Relaxed structures: amorphous Sb27Si19Se54

A learned potential made each cell by melting and quenching, and DFT then relaxed it at 0 K.

A cell of the glass, with its volume free (Sb26Se53Si19), relaxed in r2SCAN+rVV10:
98
Lattice="14.5017 0 0 0 14.5017 0 0 0 14.5017" pbc="T T T"
Si 3.357 6.61 0.222
Se 6.709 9.906 0.272
Se 0.843 2.176 0.391
Sb 9.804 4.717 0.452
Se 12.371 4.149 0.721
Sb 10.101 7.635 0.69
Sb 8.356 2.182 1.006
Se 6.772 13.839 1.133
Se 4.402 4.895 1.218
Se 13.745 9.227 1.26
Se 13.58 13.573 1.261
Si 0.834 7.566 1.352
Sb 11.125 1.255 1.45
Se 2.928 8.406 1.625
Sb 7.417 7.921 1.783
Se 10.38 13.137 1.755
Si 0.765 0.477 1.908
Se 2.636 13.696 1.905
Si 8.287 13.237 2.775
Se 0.004 6.335 3.103
Si 13.032 8.108 3.139
Se 10.867 7.451 3.219
Se 7.753 11.087 3.32
Sb 12.423 12.358 3.381
Se 0.334 1.711 3.795
Se 8.101 0.344 4.351
Se 4.639 12.963 4.546
Se 9.063 4.186 4.581
Se 4.996 9.395 4.692
Se 5.836 6.05 4.882
Se 13.364 9.376 5.001
Sb 11.554 0.845 5.06
Se 0.805 12.574 5.113
Sb 2.504 5.021 5.394
Si 8.492 10.692 5.456
Si 0.512 0.285 5.585
Se 10.579 11.492 5.739
Se 8.504 8.436 5.801
Si 7.337 4.654 5.976
Sb 1.961 7.835 6.016
Si 6.238 8.017 6.032
Si 5.164 11.275 5.975
Si 2.875 13.068 5.979
Se 0.096 4.446 6.357
Sb 9.507 13.914 6.432
Se 6.274 2.708 6.536
Sb 10.504 3.228 6.554
Sb 12.135 7.625 6.578
Se 2.482 0.702 6.695
Se 13.301 0.648 7.004
Se 7.14 11.647 7.059
Si 14.49 6.576 7.198
Se 3.521 11.527 7.544
Sb 3.858 5.026 7.94
Se 8.088 5.636 7.856
Se 5.706 8.342 8.204
Sb 8.773 1.831 8.385
Se 14.157 10.528 8.535
Sb 3.179 7.723 8.661
Si 12.298 9.2 8.662
Sb 6.582 3.749 9.025
Sb 12.698 3.649 9.313
Se 11.171 5.827 9.347
Sb 2.269 3.139 9.399
Se 0.293 6.472 9.538
Se 4.298 1.461 9.741
Sb 9.953 9.895 9.689
Se 10.981 1.77 9.905
Se 9.696 12.519 10.03
Si 12.724 7.355 10.055
Se 1.59 12.708 10.459
Si 0.14 10.976 10.75
Sb 7.187 12.724 10.907
Se 6.83 10.183 11.16
Sb 3.397 10.877 11.192
Se 13.784 3.634 11.734
Se 3.027 4.188 11.667
Si 4.519 2.463 11.816
Si 11.427 9.867 11.846
Se 1.331 9.408 11.902
Se 12.842 11.697 11.968
Se 6.577 3.341 12.131
Se 12.554 7.887 12.275
Se 10.231 4.519 12.412
Se 8.414 7.295 12.453
Sb 8.7 1.622 12.66
Sb 1.677 0.709 12.9
Se 4.741 7.21 13.012
Si 7.986 9.405 12.979
Si 12.035 3.293 13.103
Se 11.59 1.025 13.336
Se 4.144 11.916 13.396
Se 4.193 1.038 13.511
Sb 8.339 13.377 13.504
Se 10.023 10.424 13.584
Se 1.188 6.187 14.067
Sb 1.713 12.568 14.228
Sb 6.535 5.904 14.349

A cell of the glass, with its volume free (Sb28Se55Si19), relaxed in r2SCAN+rVV10:
102
Lattice="14.7474 0 0 0 14.7474 0 0 0 14.7474" pbc="T T T"
Sb 4.276 13.593 0.084
Si 13.236 6.833 0.263
Se 0.552 5.923 0.513
Se 6.969 1.584 0.667
Sb 3.812 10.885 1.029
Se 1.254 13.54 1.065
Se 10.608 2.086 1.306
Se 12.852 8.864 1.324
Sb 13.818 2.185 1.502
Sb 6.56 10.315 1.543
Se 12.018 5.437 1.612
Se 1.691 2.312 1.836
Se 9.273 8.021 1.81
Sb 7.835 5.799 1.916
Se 9.573 13.134 1.924
Sb 13.555 14.18 2.376
Si 11.403 7.455 2.49
Se 4.87 14.38 2.506
Sb 9.311 0.644 3.048
Sb 5.607 8.188 3.259
Sb 3.236 12.49 3.327
Se 5.849 3.036 3.417
Sb 7.397 12.351 3.393
Se 2.786 5.385 3.65
Si 1.585 3.391 3.837
Se 9.113 4.667 3.908
Se 1.728 9.758 4.054
Se 11.609 0.237 4.346
Sb 9.184 10.395 4.527
Se 12.675 11.297 4.535
Se 14.186 3.747 4.57
Sb 0.599 14.571 4.606
Se 11.399 7.487 4.714
Si 4.283 4.08 4.75
Si 3.802 9.274 4.798
Si 7.263 3.873 4.973
Sb 7.539 8.214 5.436
Sb 5.096 11.463 5.381
Se 2.874 2.457 5.525
Sb 13.362 1.579 5.837
Sb 13.622 8.621 5.814
Si 14.328 12.451 5.787
Se 5.825 14.634 5.99
Se 5.767 5.186 6.124
Se 8.316 2.418 6.463
Se 11.563 4.498 6.482
Si 11.672 11.48 6.618
Se 9.482 12.036 6.594
Se 3.7 7.957 6.664
Sb 1.238 10.635 6.769
Sb 3.242 13.008 6.916
Se 14.671 6.668 7.407
Sb 5.779 9.314 7.51
Se 12.954 13.162 7.513
Si 6.53 1.193 7.561
Se 11.985 9.464 7.68
Si 13.153 5.152 7.997
Sb 9.786 4.232 8.376
Se 4.913 2.377 8.669
Se 14.312 3.458 9.045
Se 6.628 7.357 9.321
Se 4.02 12.488 9.321
Se 7.765 0.466 9.359
Se 0.282 11.075 9.499
Se 10.789 2.209 9.698
Se 11.781 5.732 9.818
Se 7.226 11.053 10.107
Se 3.334 8.977 10.193
Sb 1.661 13.189 10.161
Sb 9.903 11.137 10.285
Si 6.375 1.981 10.384
Si 12.473 3.56 10.435
Sb 3.922 6.455 10.411
Sb 0.823 8.643 10.691
Se 12.212 13.945 10.668
Si 7.335 8.918 10.827
Se 7.352 4.006 10.855
Se 9.649 8.502 10.909
Se 12.606 10.245 11.539
Se 1.602 5.788 11.669
Se 5.244 1.046 12.116
Si 12.074 12.435 12.198
Se 2.138 12.225 12.516
Se 0.582 0.724 12.601
Se 12.933 3.654 12.636
Se 9.094 0.959 12.72
Si 5.215 6.752 12.702
Se 9.843 12.024 12.762
Se 12.492 6.934 12.88
Se 6.377 8.738 12.88
Sb 6.29 4.431 13.195
Se 1.041 9.093 13.302
Sb 11.018 9.088 13.279
Si 7.019 0.343 13.461
Sb 12.951 1.175 13.553
Si 1.759 6.972 13.606
Si 0.613 13.478 13.662
Se 6.679 12.91 13.851
Sb 8.979 4.967 14.092
Se 13.253 12.626 14.145
Si 8.933 2.392 14.531
Se 3.854 6.818 14.563

A cell of the glass, with its volume free (Sb26Se53Si19), relaxed in r2SCAN+rVV10:
98
Lattice="14.5203 0 0 0 14.5203 0 0 0 14.5203" pbc="T T T"
Se 7.957 2.519 0.041
Si 3.834 14.421 0.144
Se 2.381 4.879 0.241
Se 10.377 5.518 0.646
Se 2.946 12.376 0.57
Se 6.931 6.124 0.827
Se 6.033 9.892 1.095
Si 8.895 7.195 1.226
Se 8.386 12.868 1.483
Se 11.803 14.218 2.104
Se 4.492 0.753 2.157
Se 0.609 0.502 2.285
Se 12.952 3.694 2.274
Se 0.597 7.249 2.311
Si 2.261 5.676 2.377
Si 7.358 11.096 2.506
Se 0.078 11.321 2.63
Se 4.209 6.632 3.035
Si 10.142 12.893 2.957
Se 11.094 10.824 3.087
Si 13.729 13.421 3.085
Sb 2.67 13.819 3.333
Sb 11.704 5.626 3.521
Se 8.98 7.67 3.474
Si 9.079 9.941 3.665
Se 2.015 3.834 3.755
Se 8.179 4.001 3.831
Se 5.769 11.786 4.008
Si 14.293 3.794 4.1
Sb 3.04 8.644 4.428
Si 0.004 11.148 4.933
Se 9.356 13.927 4.879
Sb 6.498 2.332 4.993
Se 13.697 1.936 5.29
Sb 10.252 3.771 5.309
Se 13.634 5.607 5.291
Se 13.529 13.172 5.343
Se 13.359 9.309 5.538
Sb 6.419 6.447 5.563
Se 2.917 0.786 5.733
Sb 7.281 12.627 5.957
Se 1.932 11.093 6.121
Sb 8.735 10.131 6.227
Sb 4.678 4.241 6.324
Sb 5.187 8.928 6.399
Sb 1.963 6.883 6.462
Si 1.004 1.579 6.607
Se 7.898 1.94 7.145
Sb 10.715 12.027 7.221
Se 9.983 5.421 7.42
Sb 0.531 9.148 7.572
Se 1.38 3.524 7.798
Sb 10.909 8.237 7.941
Sb 7.587 6.06 8.181
Se 0.028 0.361 8.337
Se 13.248 6.881 8.424
Sb 4.064 7.285 8.451
Sb 6.321 3.421 8.602
Se 12.096 10.511 8.93
Se 12.202 3.277 8.971
Si 14.366 2.496 9.138
Sb 7.093 9.984 9.074
Sb 8.699 12.429 9.334
Sb 2.886 13.439 9.38
Se 5.355 12.823 9.475
Se 3.068 9.417 9.799
Se 3.44 1.398 10.029
Sb 9.046 8.098 10.222
Se 11.639 14.512 10.19
Si 13.807 7.002 10.621
Se 8.213 1.358 10.889
Se 1.445 6.23 10.871
Sb 10.29 10.78 11.041
Si 12.591 3.71 11.174
Se 0.215 2.909 11.341
Sb 5.516 10.73 11.333
Se 1.586 12.027 11.32
Si 1.786 8.459 11.445
Se 14.069 9.112 11.448
Si 10.318 0.96 11.787
Se 12.268 5.878 11.869
Se 8.321 4.974 12.021
Si 4.146 1.406 12.171
Se 5.185 3.465 12.197
Sb 12.288 12.917 12.169
Si 7.396 2.923 12.366
Se 6.286 8.171 12.44
Se 7.786 11.535 12.684
Se 11.323 2.742 12.805
Se 5.515 14.342 13.098
Se 10.237 13.936 13.43
Se 2.635 8.636 13.52
Se 2.36 1.269 13.583
Sb 0.662 12.512 13.627
Si 7.382 9.562 13.764
Sb 0.803 6.847 14.243
Si 8.403 4.741 14.293
Se 9.491 8.983 14.478

A cell of the glass, with its volume free (Sb28Se55Si19), relaxed in r2SCAN+rVV10:
102
Lattice="14.7394 0 0 0 14.7394 0 0 0 14.7394" pbc="T T T"
Se 0.614 6.529 0.119
Se 5.308 9.983 0.14
Se 14.558 12.859 0.146
Sb 5.838 12.537 0.244
Sb 7.864 0.931 0.302
Se 6.064 5.95 0.269
Se 8.558 8.879 0.256
Sb 2.746 9.691 0.409
Se 11.188 0.09 0.482
Si 12.386 2.041 0.558
Se 12.003 7.487 0.646
Si 10.703 9.413 0.765
Se 5.346 1.439 1.05
Se 14.638 1.92 1.015
Se 8.607 3.32 1.133
Se 13.926 9.883 2.005
Se 11.698 3.268 2.347
Sb 5.599 4.622 2.535
Si 8.712 8.398 2.478
Sb 2.727 11.701 2.575
Se 8.086 14.464 2.598
Sb 14.638 12.274 2.769
Si 13.872 2.923 2.92
Se 9.487 6.259 2.9
Se 10.438 9.804 3.021
Si 6.067 0.704 3.078
Se 6.704 8.515 3.471
Se 0.008 4.908 3.646
Se 3.861 6.336 3.585
Se 4.318 14.305 4.037
Sb 7.304 6.133 4.363
Se 2.731 9.962 4.576
Se 14.3 1.552 4.693
Se 6.59 2.141 4.804
Sb 11.541 7.041 5.28
Se 2.835 3.153 5.368
Si 0.572 3.488 5.35
Se 7.034 12.676 5.45
Se 13.892 10.516 5.485
Si 3.507 5.358 5.616
Se 9.924 0.341 5.678
Se 11.193 4.514 5.9
Si 1.334 10.912 6.084
Sb 5.677 0.081 6.194
Se 10.515 11.544 6.199
Se 1.848 6.739 6.406
Se 9.324 7.924 6.37
Se 1.369 13.154 6.392
Si 8.96 13.173 6.498
Se 5.046 8.857 6.712
Sb 13.394 12.803 6.758
Se 5.306 4.923 6.999
Se 14.717 3.929 7.487
Si 12.626 4.953 7.596
Se 12.944 7.202 7.571
Si 3.074 8.222 7.636
Si 9.926 0.743 7.93
Sb 10.33 9.605 8.042
Se 8.903 2.726 8.218
Se 1.725 9.96 8.177
Sb 5.981 7.119 8.4
Se 12.036 0.501 8.749
Se 8.535 13.781 8.661
Se 7.879 10.174 8.828
Sb 2.347 2.137 9.107
Se 13.483 11.724 9.078
Sb 4.067 12.942 9.199
Sb 5.214 2.385 9.35
Se 12.337 3.948 9.622
Se 3.675 7.268 9.637
Se 8.793 5.741 9.68
Sb 11.474 13.156 10.218
Sb 1.731 14.282 10.243
Sb 9.9 3.516 10.51
Sb 0.487 6.041 10.705
Sb 5.526 14.653 11
Si 8.273 9.766 11.051
Sb 4.451 10.846 11.187
Sb 5.288 4.531 11.274
Sb 1.018 3.251 11.449
Se 10.284 8.712 11.409
Si 8.814 6.927 11.602
Se 9.606 0.339 11.733
Se 6.84 8.111 11.777
Se 12.964 6.263 11.999
Se 13.083 13.903 12.113
Se 8.355 11.693 12.258
Si 6.151 12.365 12.409
Sb 3.213 0.693 12.474
Se 7.008 3.04 12.572
Si 11.439 0.523 12.946
Sb 2.264 6.908 12.877
Se 14.105 9.585 12.896
Sb 2.205 11.518 12.932
Se 12.166 2.719 13.147
Sb 3.158 4.103 13.138
Se 9.507 5.692 13.392
Si 13.625 7.521 13.768
Si 7.672 4.537 14.184
Se 11.286 11.259 14.359
Sb 3.21 13.556 14.64
Si 13.519 10.857 14.729

A cell of the glass, with its volume free (Sb26Se53Si19), relaxed in r2SCAN+rVV10:
98
Lattice="14.4639 0 0 0 14.4639 0 0 0 14.4639" pbc="T T T"
Se 7.802 7.676 0.195
Se 1.987 13.844 0.3
Sb 12.232 2.022 0.379
Se 1.429 3.393 0.422
Se 12.748 12.545 0.4
Se 13.222 6.183 0.452
Si 0.124 4.822 1.665
Si 2.306 7.732 1.713
Sb 9.441 4.544 1.788
Se 1.052 9.686 1.822
Sb 0.586 1.447 1.985
Sb 3.318 12.209 1.995
Sb 5.481 14.168 1.958
Se 8.555 0.908 2.1
Se 4.518 7.884 2.168
Sb 10.717 2.185 2.849
Se 9.765 12.1 2.938
Se 1.342 6.192 3.076
Sb 3.374 1.503 3.189
Se 13.619 3.535 3.236
Sb 8.713 8.181 3.328
Se 12.427 9.953 3.38
Sb 5.949 4.206 3.5
Sb 10.889 6.261 3.559
Si 8.578 13.881 3.818
Se 14.113 13.284 3.933
Se 6.385 13.561 4.365
Se 5.551 10.285 4.642
Si 10.69 10.842 4.628
Sb 4.471 7.878 4.785
Sb 6.963 6.472 4.856
Si 13.547 11.253 4.882
Se 3.103 14.08 5.008
Sb 3.62 4.021 5.198
Se 9.878 4.666 5.442
Se 1.049 10.313 5.546
Se 9.332 9.34 5.628
Si 0.918 14.21 5.641
Se 9.947 14.211 5.588
Sb 6.94 2.451 5.887
Se 0.207 1.87 6.15
Se 11.925 11.625 6.433
Se 13.074 7.601 6.68
Si 5.732 10.526 6.87
Sb 8.729 6.224 7.165
Sb 4.357 2.08 7.254
Si 0.329 8.972 7.263
Sb 11.245 2.537 7.424
Se 2.237 7.683 7.459
Se 7.259 12.094 7.498
Sb 8.837 0.964 7.604
Se 0.728 13.238 7.699
Se 3.698 11.206 7.814
Sb 4.331 4.895 7.899
Se 5.919 8.522 8.004
Si 0.012 0.895 8.233
Sb 7.057 4.111 8.181
Se 14.202 4.667 8.34
Si 3.733 8.981 8.634
Sb 11.856 8.717 8.695
Se 12.382 0.784 9.064
Se 14.084 10.056 9.137
Sb 5.537 12.976 9.245
Se 10.487 4.235 9.304
Se 1.64 1.673 9.683
Si 12.55 4.92 9.917
Si 0.788 3.735 10.174
Se 12.297 7.048 10.739
Sb 1.152 7.306 10.771
Se 3.343 8.734 10.823
Se 7.83 14.242 10.793
Se 8.869 9.277 11.046
Se 5.95 11.097 10.983
Se 5.001 2.595 11.128
Se 2.431 4.984 11.068
Se 6.926 5.889 11.263
Se 11.114 12.094 11.326
Se 13.446 3.669 11.602
Se 14.084 14.145 12.033
Si 6.484 1.192 12.094
Si 6.934 12.651 12.283
Si 6.144 4.109 12.45
Si 9.835 10.654 12.568
Se 0.83 10.804 12.604
Sb 9.626 7.399 12.795
Si 12.042 13.521 12.892
Se 5.284 14.013 13.125
Se 10.616 0.771 13.186
Sb 5.704 7.293 13.197
Se 7.739 2.668 13.289
Si 0.262 12.726 13.701
Se 2.177 7.508 13.838
Se 11.05 9.315 13.946
Se 8.288 11.814 13.883
Sb 11.291 4.66 14.007
Se 4.893 4.986 14.103
Si 2.055 9.778 14.225
Se 4.108 10.803 14.394

A cell of the glass, with its volume free (Sb28Se55Si19), relaxed in r2SCAN+rVV10:
102
Lattice="14.8581 0 0 0 14.8581 0 0 0 14.8581" pbc="T T T"
Se 11.112 8.303 0.27
Sb 6.825 13.808 0.38
Si 2.273 10.914 0.483
Sb 9.751 13.896 0.541
Se 3.296 12.951 0.576
Se 0.039 14.744 0.561
Se 0.019 11.075 0.692
Si 10.292 4.13 0.863
Sb 5.203 5.449 1.115
Se 9.276 2.143 1.397
Se 2.593 5.479 1.386
Se 12.255 4.97 1.683
Se 8.844 5.677 1.691
Sb 9.745 10.081 1.651
Si 10.838 6.788 1.925
Se 6.401 11.731 1.926
Se 5.853 7.693 2.271
Se 2.837 9.742 2.375
Se 6.178 0.378 2.492
Si 0.585 9.982 2.624
Se 14.288 8.009 2.712
Se 11.923 11.115 2.726
Se 1.011 2.873 3.521
Si 2.546 4.574 3.452
Si 6.904 13.323 3.47
Si 12.608 9.175 3.735
Se 9.212 13.264 3.659
Se 4.454 3.353 3.982
Se 10.871 7.705 4.038
Se 14.451 13.311 4.187
Se 3.187 14.67 4.297
Sb 11.53 1.316 4.462
Sb 5.652 6.632 4.646
Si 2.769 1.978 4.694
Se 2.221 6.44 4.72
Si 0.119 11.125 4.661
Se 8.201 6.041 5.209
Sb 8.805 1.562 5.4
Se 6.158 12.817 5.545
Se 13.389 9.884 5.779
Se 6.187 8.879 5.882
Se 1.943 11.314 6.033
Sb 8.675 12.173 5.988
Sb 1.391 13.847 6.03
Sb 13.045 3.111 6.138
Sb 11.872 13.947 6.272
Si 7.902 7.68 6.789
Se 2.186 2.452 6.899
Se 5.736 1.353 7.039
Sb 11.107 4.816 7.336
Sb 2.189 5.825 7.296
Se 9.739 8.952 7.265
Sb 8.478 3.679 7.383
Sb 9.278 14.563 7.512
Se 4.729 5.109 7.607
Se 2.768 8.327 7.637
Sb 13.584 0.843 7.833
Si 4.26 2.916 7.802
Se 3.738 13.51 8.837
Se 7.402 6.825 8.862
Si 5.147 0.426 9.073
Se 14.833 3.757 9.321
Se 14.176 7.273 9.474
Sb 9.814 7.574 9.496
Sb 11.475 1.054 9.739
Sb 1.628 8.439 9.949
Sb 5.75 12.177 9.89
Se 4.287 2.339 10.033
Se 13.504 12.469 9.997
Sb 11.36 3.934 10.05
Sb 8.732 2.683 10.177
Se 6.873 14.497 10.289
Se 9.818 11.939 10.412
Sb 1.035 1.849 10.746
Si 0.165 5.556 10.742
Se 2.415 6.105 10.771
Se 5.212 8.661 11.048
Si 11.87 11.555 11.335
Sb 6.794 4.398 11.443
Sb 9.299 9.588 11.528
Se 11.909 9.304 11.643
Sb 13.4 1.157 11.899
Si 14.015 13.516 11.997
Se 4.989 12.269 12.349
Se 1.371 13.114 12.251
Se 8.124 6.458 12.519
Se 14.184 5.186 12.757
Si 4.737 10.06 12.815
Si 6.157 7.541 12.866
Se 9.476 0.225 13.021
Sb 1.525 3.318 13.248
Se 12.468 12.521 13.336
Se 10.476 3.874 13.454
Se 2.611 9.599 13.485
Se 6.775 2.908 13.607
Se 4.502 6.144 13.559
Se 3.261 1.187 13.789
Si 8.94 2.233 13.935
Se 6.39 9.337 14.249
Si 1.92 14.314 14.168
Se 9.462 11.503 14.348
Sb 14.047 2.153 14.538
